Relaxed structures: amorphous Si64B36 at 2.283 g/cm³

A learned potential made each cell by melting and quenching, and DFT then relaxed it at 0 K.

A cell of the glass, at a fixed density (36 B and 64 Si atoms), relaxed in r2SCAN+rVV10:
100
Lattice="11.6727 0 0 0 11.6727 0 0 0 11.6727" pbc="T T T"
Si 5.254 1.442 0.048
Si 2.272 3.245 0.161
Si 8.396 8.137 0.32
B 1.13 1.573 0.449
Si 8.332 11.642 0.427
Si 10.087 3.409 0.637
Si 3.856 11.334 0.575
B 5.667 5.871 0.84
Si 7.654 5.371 0.947
B 1.219 10.079 0.886
B 1.885 0.071 0.986
B 11.241 1.814 1.064
B 4.812 7.498 1.135
Si 10.593 8.098 1.414
Si 2.574 8.5 1.444
B 11.256 9.952 1.557
Si 0.952 6.784 1.678
Si 6.478 8.621 1.67
Si 10.514 0.111 1.948
B 8.878 4.273 2.042
Si 2.765 4.685 1.983
B 4.479 5.819 1.991
B 0.806 1.05 2.115
Si 6.302 1.878 2.075
B 5.941 4.929 2.241
B 7.466 0.214 2.372
B 7.125 3.685 2.403
B 0.8 10.998 2.357
B 6.476 10.481 2.6
Si 4.528 10.961 2.807
B 1.314 5.52 3.198
B 0.848 2.224 3.331
Si 11.461 4.263 3.501
B 9.584 5.017 3.484
Si 3.216 9.219 3.612
Si 4.611 1.513 3.712
Si 2.72 2.838 3.684
Si 9.131 0.237 3.754
Si 8.61 3.219 3.815
Si 4.583 5.772 4.029
Si 7.013 8.921 3.962
B 7.398 11.018 4.02
B 2.683 4.94 4.227
Si 1.261 10.359 4.29
Si 6.541 4.371 4.448
B 11.33 2.494 4.473
B 9.747 1.838 4.739
Si 4.935 7.994 4.716
B 9.596 6.232 4.77
B 8.451 4.967 4.882
B 1.056 5.255 4.931
Si 8.982 8.149 4.969
B 1.262 2.273 5.124
Si 11.243 8.95 5.229
B 2.091 3.921 5.548
Si 5.728 2.401 5.611
B 0.342 3.691 5.623
Si 11.421 6.625 5.74
Si 6.703 0.154 5.819
Si 1.526 0.445 6.006
B 9.851 1.656 6.428
Si 8.834 4.721 6.855
Si 4.695 8.213 7.008
Si 3.286 4.419 7.103
Si 10.78 3.334 7.21
B 5.125 3.501 7.2
Si 5.067 10.6 7.234
Si 8.527 8.221 7.322
Si 11.133 0.43 7.422
Si 8.438 0.521 7.37
Si 11.381 9.686 7.434
Si 3.173 0.264 7.733
Si 10.107 6.487 7.807
Si 2.964 6.813 7.965
Si 6.816 4.187 8.129
Si 3.787 2.501 8.413
Si 9.266 10.168 8.449
Si 6.511 7.686 8.462
Si 1.389 8.541 8.658
Si 7.656 2.037 9.021
B 11.351 3.216 9.148
B 6.727 5.843 9.352
Si 5.703 9.869 9.451
Si 2.646 10.431 9.507
Si 11.197 1.257 9.631
B 10.27 6.402 9.83
Si 3.337 6.656 10.312
Si 6.718 0.188 10.369
Si 11.546 7.888 10.392
Si 11.125 4.662 10.508
Si 8.357 6.26 10.505
Si 4.238 3.17 10.581
Si 5.247 5.316 10.6
Si 9.157 1.838 10.808
Si 0.937 11.394 10.814
B 4.106 9.807 10.853
Si 9.496 9.961 10.868
Si 1.51 5.549 11.371
B 4.01 8.197 11.474
B 11.444 9.593 11.534

A cell of the glass, at a fixed density (36 B and 64 Si atoms), relaxed in r2SCAN+rVV10:
100
Lattice="11.6727 0 0 0 11.6727 0 0 0 11.6727" pbc="T T T"
Si 3.887 1.368 0.047
Si 0.123 1.231 0.129
Si 4.675 7.827 0.117
Si 0.977 4.506 0.157
Si 9.715 9.276 0.434
B 3.061 9.641 0.373
B 6.079 9.496 0.491
Si 0.02 10.567 0.488
Si 10.638 3.207 0.605
Si 0.467 6.669 0.795
Si 5.167 11.366 1.135
Si 2.039 1.532 1.529
B 5.946 8.194 1.658
Si 7.099 1.043 1.771
Si 5.664 4.436 1.947
Si 6.953 6.45 1.885
Si 2.011 3.748 2.096
Si 3.428 10.257 2.321
Si 9.403 9.407 2.799
Si 11.42 10.506 2.875
Si 10.24 3.237 3.017
Si 0.79 6.739 3.272
Si 5.13 9.043 3.265
Si 8.033 11.238 3.304
Si 6.566 2.739 3.374
Si 3.8 4.476 3.372
Si 2.408 0.297 3.505
Si 0.389 4.479 3.603
Si 7.841 6.274 4.059
Si 2.901 6.402 4.328
Si 8.4 4 4.364
B 0.674 11.338 4.401
Si 11.001 1.391 4.561
Si 9.311 8.018 4.71
Si 6.241 10.613 4.784
B 3.521 1.253 4.95
B 5.328 2.178 4.91
B 3.917 3.186 4.946
Si 8.987 0.498 5.233
Si 11.527 7.556 5.254
Si 4.444 7.918 5.255
B 5.161 0.529 5.523
Si 0.544 3.311 5.635
B 2.438 2.592 5.702
Si 0.949 9.607 5.795
Si 6.373 6.724 5.99
B 5.196 3.443 6.285
B 8.745 9.005 6.389
B 7.225 9.894 6.435
B 3.731 11.602 6.394
Si 0.569 0.297 6.49
B 2.407 1.021 6.475
Si 3.23 9.578 6.475
B 5.948 1.821 6.553
B 3.481 3.695 6.57
B 8.864 10.683 6.584
Si 2.79 5.621 6.673
Si 7.968 1.842 6.821
Si 8.143 4.145 6.802
B 6.186 4.832 6.786
B 7.378 8.196 6.999
B 5.054 0.571 7.314
Si 0.208 6.131 7.281
B 2.589 2.452 7.453
B 0.002 4.002 7.553
B 4.483 2.507 7.744
B 9.753 9.679 7.689
B 3.496 0.981 7.877
B 8.875 8.227 7.97
Si 0.09 9.981 8.113
Si 6.433 10.912 8.112
Si 9.33 0.313 8.19
B 3.516 6.921 8.186
B 11.32 0.345 8.271
B 1.186 2.986 8.336
Si 9.823 4.474 8.448
Si 5.214 5.71 8.426
B 3.267 8.784 8.392
B 1.925 6.163 8.466
Si 10.09 6.812 8.784
B 2.324 7.585 9.208
Si 7.306 8.621 9.208
Si 4.854 9.531 9.298
Si 4.373 3.746 9.42
B 1.701 9.23 9.438
Si 0.758 1.413 9.547
Si 1.936 4.427 9.554
Si 2.904 0.555 9.734
Si 7.726 0.175 9.869
Si 6.238 6.78 10.212
B 3.046 10.371 10.371
Si 8.938 3.788 10.732
B 1.623 9.757 11.137
Si 7.744 9.92 11.13
Si 7.354 2.074 11.245
Si 10.186 7.206 11.184
B 4.594 9.849 11.237
Si 2.155 7.771 11.277
Si 5.297 3.23 11.536
Si 8.182 5.935 11.544

A cell of the glass, at a fixed density (36 B and 64 Si atoms), relaxed in r2SCAN+rVV10:
100
Lattice="11.6727 0 0 0 11.6727 0 0 0 11.6727" pbc="T T T"
B 1.106 8.084 0.036
Si 10.614 2.176 0.245
Si 2.846 7.17 0.329
Si 11.163 10.383 0.27
Si 2.402 3.746 0.708
Si 4.597 0.216 1.006
B 0.712 4.962 1.107
Si 5.714 9.734 1.117
Si 2.236 0.129 1.19
Si 8.566 1.346 1.244
Si 9.611 7.756 1.549
B 7.186 2.837 1.566
B 0.213 3.189 1.64
B 2.302 5.652 1.557
B 2.001 2.095 1.896
Si 4.199 8.175 1.935
Si 0.355 8.064 1.993
Si 5.408 2.022 2.218
Si 5.213 6.018 2.156
Si 7.676 8.968 2.302
B 3.561 2.992 2.437
B 3.577 4.753 2.388
B 11.266 4.827 2.391
B 0.909 6.092 2.465
Si 9.458 5.679 2.613
B 2.204 10.647 2.976
B 0.751 2.187 3.112
Si 7.886 3.993 3.109
Si 9.29 0.667 3.388
B 2.455 5.652 3.383
B 3.085 9.045 3.404
Si 11.557 0.419 3.465
B 11.375 3.487 3.529
B 1.211 9.232 3.468
B 2.426 2.305 3.616
B 3.049 3.958 3.96
Si 8.396 10.285 4.04
Si 3.026 0.455 4.199
Si 7.271 7.493 4.17
Si 5.414 0.904 4.297
Si 6.218 5.213 4.324
Si 0.479 5.333 4.293
Si 9.585 2.861 4.388
B 1.05 10.788 4.385
B 1.278 3.298 4.527
Si 2.923 7.315 4.531
Si 9.458 6.769 4.779
Si 4.039 9.99 4.92
B 0.32 9.358 5.11
Si 6.33 10.597 5.115
Si 9.967 9.038 5.285
Si 4.374 4.124 5.553
Si 0.823 7.489 5.658
B 2.692 11.151 5.973
Si 6.324 7.034 6.172
B 1.166 10.456 6.155
Si 5.295 2.055 6.342
Si 0.834 3.362 6.605
Si 4.041 7.069 6.622
Si 10.133 3.409 6.651
Si 9.645 5.77 7.006
Si 3.423 0.873 7.249
B 3.784 5.13 7.231
Si 8.918 9.343 7.439
Si 6.959 10.715 7.355
Si 1.764 5.23 7.713
Si 7.178 1.387 7.807
Si 0.027 6.932 7.893
Si 7.94 7.166 7.92
Si 0.47 10.717 7.986
Si 9.48 1.946 8.36
Si 1.764 2.077 8.543
Si 3.564 8.333 8.563
Si 5.31 9.897 8.823
B 10.264 10.101 8.751
B 3.579 4.927 8.901
B 0.048 8.813 8.908
B 10.667 0.286 9.029
B 1.705 9.215 9.014
Si 3.735 11.486 9.303
B 0.747 0.55 9.485
Si 10.514 5.575 9.705
B 1.904 10.752 9.679
Si 6.742 1.66 10.069
Si 3.141 3.314 10.066
Si 4.021 6.493 10.095
B 10.613 9.274 10.241
Si 9.45 3.49 10.286
Si 7.442 7.39 10.267
B 9.901 10.968 10.274
B 0.816 9.343 10.585
Si 4.547 1.419 10.653
Si 6.65 9.59 10.7
B 11.226 0.538 10.766
Si 9.685 7.573 10.874
Si 8.077 11.517 11.019
B 1.111 11.393 11.109
Si 7.237 3.633 11.334
Si 0.322 6.275 11.295
Si 6.041 5.785 11.367

A cell of the glass, at a fixed density (36 B and 64 Si atoms), relaxed in r2SCAN+rVV10:
100
Lattice="11.6727 0 0 0 11.6727 0 0 0 11.6727" pbc="T T T"
Si 2.658 2.611 0.017
Si 6.816 0.805 0.354
Si 9.915 11.605 0.543
Si 3.496 4.763 0.604
Si 0.769 7.907 0.605
Si 11.366 3.574 0.669
B 6.802 8.361 1.077
B 3.347 1.107 1.182
Si 7.284 3.016 1.25
B 1.652 0.633 1.506
Si 3.867 9.645 1.494
Si 8.69 7.898 1.595
B 5.889 9.602 1.662
Si 5.513 4.517 1.819
Si 2.081 6.295 1.78
Si 10.152 1.92 1.896
Si 5.884 6.861 2.04
B 2.932 11.313 2.117
Si 9.878 9.854 2.196
Si 6.633 11.335 2.449
Si 0.459 4.837 2.624
Si 0.446 9.328 2.602
Si 3.785 7.652 2.763
B 1.359 11.139 2.849
B 8.555 2.728 2.932
Si 4.266 1.063 2.964
Si 0.281 1.16 3.212
Si 7.943 6.307 3.312
Si 1.664 3.024 3.442
B 7.909 4.21 3.799
Si 8.563 10.644 3.883
Si 5.741 3.985 4.136
B 5.858 0.655 4.159
Si 7.83 1.101 4.152
B 3.422 2.464 4.198
Si 2.561 11.473 4.514
B 4.995 2.111 4.589
B 8.855 2.921 4.65
Si 10.919 5.21 4.736
Si 0.657 8.445 4.858
Si 4.507 8.367 4.909
B 0.703 2.106 5.091
B 7.306 7.297 5.103
Si 4.963 10.715 5.081
B 2.199 2.941 5.473
B 7.792 3.937 5.531
Si 8.19 9.091 5.586
Si 10.685 3.063 5.716
Si 8.688 5.821 5.657
Si 1.036 6.3 5.77
B 5.765 7.095 5.84
Si 2.588 9.384 5.822
B 2.001 1.223 5.913
B 3.618 2.023 5.872
Si 5.019 5.254 5.961
Si 10.46 8.844 6.331
Si 2.758 4.695 6.393
Si 6.495 3.715 7.067
Si 5.038 1.878 7.321
Si 5.323 11.209 7.342
Si 7.101 9.736 7.624
Si 9.692 7.037 7.698
Si 5.619 7.822 7.708
Si 1.497 0.786 7.835
B 10.854 3.401 7.773
B 2.676 9.539 7.847
Si 1.192 6.434 8.109
Si 10.633 10.241 8.258
B 11.219 0.504 8.437
B 10.415 1.94 8.449
Si 10.907 5.219 8.643
B 3.916 8.544 8.591
B 4.057 10.328 8.623
Si 0.934 2.839 8.844
Si 2.736 4.496 8.885
B 2.181 8.048 8.872
B 2.489 11.052 8.879
Si 0.976 9.647 8.995
Si 6.568 4.211 9.413
Si 4.529 2.8 9.506
Si 6.066 6.491 9.595
Si 9.614 8.458 9.61
Si 7.93 10.034 9.836
B 11.357 1.451 10.037
Si 9.206 1.729 10.052
B 4.504 9.323 10.088
B 3.293 8.011 10.225
B 3.646 10.92 10.225
Si 3.877 6.085 10.363
B 1.903 10.561 10.558
B 1.742 8.721 10.678
Si 6.304 8.595 10.782
B 8.362 0.081 10.858
Si 8.319 3.702 10.904
Si 10.212 5.076 10.909
B 0.786 2.375 10.976
Si 4.532 0.839 11.136
B 3.197 9.512 11.253
Si 0.57 0.172 11.479
Si 10.236 7.294 11.616

A cell of the glass, at a fixed density (36 B and 64 Si atoms), relaxed in r2SCAN+rVV10:
100
Lattice="11.6727 0 0 0 11.6727 0 0 0 11.6727" pbc="T T T"
Si 2.595 3.65 0.02
Si 2.173 10.911 0.03
B 4.538 6.435 0.098
Si 0.508 4.699 0.508
B 11.46 8.328 0.488
Si 9.722 11.575 0.727
Si 6.123 2.532 0.94
Si 1.31 6.928 0.928
Si 8.173 9.708 0.929
Si 3.968 9.505 0.958
Si 0.07 10.307 0.987
Si 5.969 10.608 1.512
Si 4.134 3.532 1.779
Si 10.333 3.999 1.824
Si 9.838 8.133 1.752
Si 4.909 5.771 1.993
Si 9.142 5.942 2.369
Si 9.145 0.912 2.897
B 1.937 7.099 2.93
Si 7.076 2.265 3.07
Si 3.253 8.69 3.06
B 3.619 6.557 3.334
Si 6.963 5.704 3.352
Si 0.147 10.691 3.369
Si 5.952 0.189 3.544
Si 10.507 2.621 3.836
Si 3.458 2.699 3.912
Si 10.664 8.47 4.004
Si 1.177 3.336 4.248
B 2.238 5.917 4.183
Si 10.634 6.034 4.222
B 0.833 7.047 4.348
Si 2.285 10.42 4.341
B 6.802 3.906 4.378
B 6.837 7.363 4.545
Si 7.982 11.18 4.501
Si 8.264 8.744 4.644
Si 3.867 0.49 4.663
Si 4.844 7.754 4.691
B 0.766 5.235 4.766
B 3.792 5.905 4.974
Si 4.862 4.174 5.203
B 8.09 3.786 5.394
Si 11.227 10.249 5.625
B 9.499 2.789 5.67
B 7.771 7.341 6.148
Si 1.219 8.046 6.144
B 1.46 10.055 6.14
Si 9.521 6.201 6.214
Si 8.689 0.962 6.267
Si 3.4 7.267 6.472
Si 0.644 4.072 6.609
B 9.119 4.234 6.646
B 3.71 0.799 6.665
B 10.505 3.241 6.997
Si 2.456 2.478 7.136
Si 9.532 10.632 7.208
Si 4.261 3.885 7.522
Si 7.715 9.004 7.475
Si 7.024 6.27 7.648
Si 11.207 7.163 7.61
B 7.923 4.483 7.92
Si 2.075 10.911 7.864
Si 5.065 1.737 7.975
B 4.173 11.403 8.034
Si 7.364 1.381 8.12
B 3.874 7.103 8.419
Si 5.593 9.952 8.424
Si 0.947 5.547 8.493
Si 1.204 1.265 8.739
Si 10.786 2.215 8.756
B 7.369 3.224 8.836
B 4.184 5.404 8.919
B 5.52 6.72 8.927
B 10.397 8.022 9.25
B 8.672 8.501 9.258
B 2.675 6.221 9.446
B 4.802 8.294 9.431
Si 10.087 10.112 9.479
Si 8.986 5.143 9.633
B 3.055 7.972 9.791
Si 1.749 9.501 9.789
Si 7.163 11.351 9.776
Si 4.189 0.693 9.897
Si 11.204 4.226 9.98
B 9.218 7.043 10.236
B 11.532 8.961 10.319
Si 9.258 1.236 10.395
Si 5.565 5.339 10.435
B 8.304 9.864 10.387
Si 7.063 3.669 10.747
B 3.506 5.221 10.661
B 5.732 7.376 10.652
Si 2.244 1.463 10.798
B 10.636 7.639 10.906
Si 7.626 8.023 10.983
B 2.871 6.839 11.188
B 4.197 8.083 11.173
Si 5.866 0.517 11.478
Si 9.313 3.34 11.479

A cell of the glass, at a fixed density (36 B and 64 Si atoms), relaxed in r2SCAN+rVV10:
100
Lattice="11.6727 0 0 0 11.6727 0 0 0 11.6727" pbc="T T T"
Si 8.814 3.329 0.076
Si 0.085 5.085 0.191
Si 7.472 8.32 0.209
Si 11.017 9.37 0.201
Si 5.213 2.411 0.544
Si 2.806 2.666 0.506
Si 5.599 4.758 0.611
Si 11.003 2.97 0.945
Si 1.002 1.276 1.066
Si 1.099 8.199 1.238
Si 5.827 9.507 1.414
Si 1.962 4.635 1.556
Si 9.346 8.367 1.582
Si 10.981 6.68 1.836
Si 7.322 3.887 1.903
Si 4.072 5.561 2.134
B 6.262 2.282 2.477
Si 4.978 7.685 2.677
B 4.755 1.992 2.834
Si 0.157 3.807 3.003
Si 1.752 0.421 3.131
Si 1.673 9.642 3.083
Si 6.705 10.513 3.481
B 3.367 1.599 3.646
Si 8.374 8.818 3.724
Si 10.399 5.469 3.835
Si 7.317 1.1 3.864
Si 8.07 4.928 3.913
Si 6.859 7.055 4.097
Si 3.53 8.72 4.168
Si 4.266 4.569 4.273
Si 0.025 0.582 4.831
B 3.096 2.892 4.845
Si 1.062 2.949 4.992
Si 0.216 9.753 5.023
Si 9.433 1.211 5.145
Si 4.966 10.34 5.097
Si 3.278 6.608 5.171
Si 4.084 1.006 5.512
B 5.775 4.174 5.63
Si 9.698 8.947 5.649
B 7.485 3.907 5.65
Si 6.269 1.979 5.849
B 10.997 5.567 5.755
Si 1.232 6.242 6.174
B 0.405 4.321 6.397
Si 6.37 7.196 6.55
Si 9.192 11.024 6.674
Si 9.007 3.037 6.777
Si 3.476 3.552 6.808
B 6.746 5.066 6.755
Si 1.001 1.182 6.91
B 2.861 0.695 7.08
B 10.451 4.51 7.104
B 5.101 4.801 7.155
Si 9.827 6.609 7.164
Si 1.109 9.317 7.164
B 1.782 4.609 7.416
Si 4.051 6.583 7.416
Si 5.141 9.977 7.471
B 7.825 6.294 7.596
B 6.68 1.355 7.756
B 0.909 7.409 7.836
Si 2.929 10.56 7.996
B 7.963 0.156 8.068
B 2.216 6.233 8.082
B 5.343 8.027 8.116
Si 10.962 10.431 8.15
B 0.171 4.185 8.292
B 6.264 11.397 8.402
Si 3.68 1.86 8.518
B 8.216 1.938 8.452
B 7.04 7.564 8.536
B 10.458 5.257 8.737
Si 6.261 4.405 8.778
Si 0.338 2.28 8.896
B 11.187 6.972 8.898
B 5.466 1.193 9.079
B 1.668 4.94 9.132
B 6.662 2.492 9.174
B 7.392 5.934 9.321
B 1.274 6.719 9.44
B 7.576 10.923 9.516
B 8.779 0.652 9.595
Si 10.785 0.509 9.66
Si 10.336 8.658 9.681
Si 8.027 8.96 9.67
B 0.089 5.498 9.837
Si 2.317 3.136 9.939
Si 8.962 4.969 10.041
Si 4.624 8.002 10.127
B 5.979 11.534 10.158
B 7.952 2.07 10.305
Si 2.451 10.265 10.348
B 6.2 1.584 10.64
Si 2.28 7.918 10.75
Si 6.279 6.531 10.925
Si 4.729 10.226 11.093
Si 0.488 11.293 11.259
Si 7.706 0.246 11.39
